Relaxed structures from a DFT study of the basal 90° Shockley partial in ZnO (P63mc)

They can include metastable forms and reference structures, such as a clean host or a free molecule. Learned potentials proposed many of the starting structures, and made any amorphous part.

A clean dipole's atoms and cell (144 O and 144 Zn atoms), relaxed in r2SCAN:
288
Lattice="17.4929 -15.7591 -0.0038 15.9069 15.7591 -0.0047 0 0 6.4705" pbc="T T T"
Zn 17.509 -15.412 -0.003
O 17.787 -13.428 -0.004
Zn 19.689 -12.767 -0.004
O 14.214 -10.836 -0.004
O 19.759 -10.77 -0.005
Zn 17.905 -10.16 -0.004
Zn 12.396 -10.1 -0.003
Zn 3.328 -2.214 0
Zn 8.595 -2.208 -0.001
O 31.512 -0.365 -0.008
O 3.555 -0.275 0.003
Zn 5.645 0.364 -0.001
O 5.962 2.379 -0.002
Zn 30.093 2.965 -0.008
O 17.362 12.81 -0.005
Zn 13.746 13.409 -0.005
O 15.021 -13.489 1.614
Zn 16.909 -12.784 1.614
O 16.967 -10.806 1.613
Zn 20.725 -10.171 1.612
Zn 15.126 -10.146 1.614
O 9.646 -8.16 1.614
O 15.131 -8.182 1.613
O 20.749 -8.159 1.612
Zn 22.638 -7.583 1.611
Zn 11.485 -7.46 1.613
Zn 16.996 -7.539 1.612
O 16.971 -5.562 1.612
O 11.466 -5.527 1.612
O 22.639 -5.541 1.61
Zn 20.742 -4.988 1.611
Zn 26.454 -5.023 1.609
Zn 9.589 -4.855 1.614
Zn 15.099 -4.885 1.612
O 4.117 -2.981 1.617
O 20.731 -2.973 1.61
O 26.524 -2.997 1.609
O 9.517 -2.938 1.614
O 15.035 -2.919 1.611
Zn 22.616 -2.438 1.61
Zn 28.437 -2.425 1.609
Zn 5.981 -2.275 1.616
Zn 16.892 -2.33 1.611
Zn 11.302 -2.183 1.612
O 6.106 -0.399 1.617
O 16.739 -0.354 1.61
O 22.353 -0.407 1.609
O 28.756 -0.421 1.609
O 0.852 -0.303 1.619
O 11.236 -0.234 1.607
Zn 14.846 0.344 1.609
Zn 20.318 0.251 1.609
Zn 30.686 0.296 1.61
Zn 2.786 0.384 1.62
Zn 9.215 0.375 1.609
Zn 25.572 0.47 1.61
O 20.203 2.209 1.61
O 14.646 2.317 1.61
O 3.099 2.384 1.618
O 8.939 2.389 1.611
O 25.537 2.355 1.61
Zn 10.818 2.947 1.609
Zn 16.498 2.924 1.61
Zn 5.025 2.957 1.616
Zn 21.964 3.026 1.609
Zn 27.433 3.029 1.61
O 16.432 4.89 1.61
O 21.937 4.94 1.609
O 5.084 4.976 1.615
O 10.791 4.955 1.611
O 27.404 4.955 1.61
Zn 8.886 5.482 1.612
Zn 14.556 5.557 1.611
Zn 20.048 5.579 1.61
Zn 25.574 5.68 1.609
O 8.904 7.528 1.613
O 14.537 7.532 1.612
O 20.036 7.512 1.61
Zn 10.785 8.122 1.612
Zn 16.393 8.194 1.611
Zn 21.871 8.221 1.61
O 10.817 10.138 1.612
O 21.879 10.142 1.61
O 16.419 10.156 1.612
Zn 14.572 10.8 1.612
Zn 20.044 10.851 1.611
O 14.634 12.778 1.613
Zn 16.509 13.487 1.613
Zn 17.509 -15.412 3.233
O 17.787 -13.428 3.232
Zn 19.689 -12.767 3.231
O 14.214 -10.836 3.231
O 19.759 -10.77 3.23
Zn 17.904 -10.16 3.231
Zn 12.396 -10.1 3.232
O 12.38 -8.164 3.231
O 17.925 -8.173 3.23
O 23.571 -8.188 3.228
Zn 19.802 -7.567 3.229
Zn 25.462 -7.627 3.227
Zn 8.73 -7.496 3.232
Zn 14.231 -7.489 3.231
O 8.731 -5.576 3.232
O 19.788 -5.563 3.228
O 25.472 -5.586 3.227
O 14.199 -5.536 3.23
Zn 17.9 -4.953 3.229
Zn 23.611 -4.975 3.228
Zn 6.865 -4.931 3.232
Zn 12.329 -4.825 3.23
O 6.815 -3.022 3.232
O 17.857 -2.967 3.228
O 29.35 -3.016 3.227
O 12.252 -2.88 3.229
O 23.649 -2.908 3.227
Zn 19.726 -2.412 3.228
Zn 25.578 -2.443 3.227
Zn 3.328 -2.214 3.235
Zn 8.595 -2.207 3.234
Zn 14.088 -2.246 3.229
O 19.523 -0.416 3.227
O 25.937 -0.412 3.227
O 31.511 -0.365 3.227
O 3.555 -0.275 3.238
O 8.637 -0.324 3.226
O 13.972 -0.28 3.227
Zn 17.608 0.278 3.227
Zn 28.024 0.287 3.227
Zn 5.648 0.364 3.235
Zn 12.057 0.392 3.225
Zn 22.811 0.442 3.227
O 17.436 2.245 3.227
O 28.2 2.243 3.227
O 22.896 2.327 3.227
O 5.962 2.379 3.234
O 11.819 2.381 3.227
Zn 7.898 2.835 3.229
Zn 19.26 2.908 3.227
Zn 13.686 2.955 3.227
Zn 30.093 2.965 3.227
Zn 24.705 3.094 3.227
O 7.924 4.907 3.23
O 13.631 4.938 3.228
O 19.198 4.858 3.227
O 24.674 4.999 3.227
Zn 6.071 5.532 3.232
Zn 11.74 5.537 3.229
Zn 17.323 5.554 3.228
Zn 22.806 5.647 3.227
O 11.737 7.54 3.23
O 17.296 7.509 3.229
O 22.795 7.566 3.227
Zn 13.608 8.16 3.229
Zn 19.136 8.207 3.228
O 13.639 10.147 3.23
O 19.153 10.143 3.229
Zn 11.78 10.742 3.23
Zn 17.327 10.855 3.23
O 17.362 12.81 3.231
Zn 13.746 13.409 3.231
O 15.021 -13.489 4.849
Zn 16.909 -12.784 4.849
O 16.967 -10.806 4.849
Zn 20.725 -10.171 4.848
Zn 15.126 -10.146 4.849
O 9.646 -8.16 4.849
O 15.131 -8.182 4.848
O 20.749 -8.159 4.847
Zn 22.638 -7.583 4.846
Zn 11.485 -7.46 4.849
Zn 16.996 -7.539 4.848
O 16.971 -5.562 4.847
O 11.466 -5.527 4.848
O 22.639 -5.541 4.845
Zn 20.742 -4.988 4.846
Zn 26.454 -5.023 4.845
Zn 9.589 -4.855 4.849
Zn 15.099 -4.885 4.847
O 20.731 -2.973 4.845
O 26.524 -2.996 4.845
O 9.517 -2.938 4.849
O 15.035 -2.919 4.846
Zn 22.616 -2.438 4.845
Zn 28.437 -2.425 4.844
Zn 16.892 -2.33 4.846
Zn 11.302 -2.183 4.847
O 16.739 -0.354 4.845
O 22.353 -0.407 4.845
O 28.756 -0.421 4.845
O 11.236 -0.235 4.842
Zn 14.846 0.344 4.844
Zn 20.318 0.251 4.845
Zn 30.686 0.296 4.845
Zn 9.214 0.375 4.844
Zn 25.572 0.47 4.844
O 20.203 2.209 4.845
O 14.646 2.317 4.845
O 8.939 2.389 4.846
O 25.537 2.354 4.845
Zn 10.818 2.947 4.845
Zn 16.498 2.924 4.845
Zn 21.964 3.026 4.845
Zn 27.433 3.029 4.845
O 16.432 4.889 4.846
O 21.937 4.94 4.844
O 5.084 4.976 4.85
O 10.791 4.955 4.846
O 27.404 4.955 4.845
Zn 8.886 5.482 4.847
Zn 14.556 5.557 4.846
Zn 20.048 5.579 4.845
Zn 25.574 5.68 4.845
O 8.904 7.528 4.848
O 14.537 7.532 4.847
O 20.037 7.512 4.846
Zn 10.785 8.122 4.847
Zn 16.394 8.194 4.846
Zn 21.871 8.221 4.845
O 10.817 10.138 4.848
O 21.879 10.142 4.845
O 16.419 10.156 4.847
Zn 14.572 10.8 4.847
Zn 20.044 10.851 4.847
O 14.634 12.778 4.848
Zn 16.509 13.487 4.848
O 4.117 -2.981 4.853
Zn 5.981 -2.275 4.851
O 6.107 -0.399 4.853
O 0.851 -0.303 4.854
Zn 2.786 0.384 4.855
O 3.099 2.384 4.853
Zn 5.025 2.957 4.851
O 12.379 -8.164 6.466
O 17.925 -8.173 6.465
O 23.571 -8.188 6.463
Zn 19.802 -7.567 6.465
Zn 25.462 -7.627 6.462
Zn 8.73 -7.496 6.467
Zn 14.231 -7.489 6.466
O 8.731 -5.576 6.467
O 19.788 -5.563 6.464
O 25.471 -5.586 6.462
O 14.199 -5.536 6.465
Zn 17.9 -4.953 6.464
Zn 23.611 -4.974 6.463
Zn 6.865 -4.931 6.467
Zn 12.329 -4.825 6.465
O 6.815 -3.022 6.468
O 17.857 -2.967 6.463
O 29.351 -3.016 6.462
O 12.252 -2.88 6.464
O 23.649 -2.908 6.463
Zn 19.726 -2.412 6.463
Zn 25.578 -2.442 6.462
Zn 14.088 -2.246 6.464
O 19.523 -0.416 6.462
O 25.932 -0.411 6.463
O 8.639 -0.325 6.462
O 13.972 -0.28 6.462
Zn 17.607 0.278 6.463
Zn 28.024 0.288 6.462
Zn 12.057 0.392 6.46
Zn 22.814 0.441 6.462
O 17.436 2.245 6.463
O 28.2 2.243 6.462
O 22.896 2.326 6.462
O 11.82 2.381 6.462
Zn 7.898 2.835 6.464
Zn 19.259 2.908 6.463
Zn 13.686 2.955 6.463
Zn 24.705 3.094 6.462
O 7.924 4.907 6.465
O 13.631 4.938 6.464
O 19.198 4.857 6.463
O 24.674 4.999 6.462
Zn 6.071 5.532 6.468
Zn 11.74 5.537 6.464
Zn 17.323 5.554 6.463
Zn 22.806 5.648 6.462
O 11.737 7.54 6.465
O 17.296 7.509 6.464
O 22.795 7.566 6.462
Zn 13.608 8.16 6.464
Zn 19.136 8.208 6.463
O 13.639 10.147 6.465
O 19.153 10.143 6.464
Zn 11.78 10.742 6.465
Zn 17.327 10.856 6.465
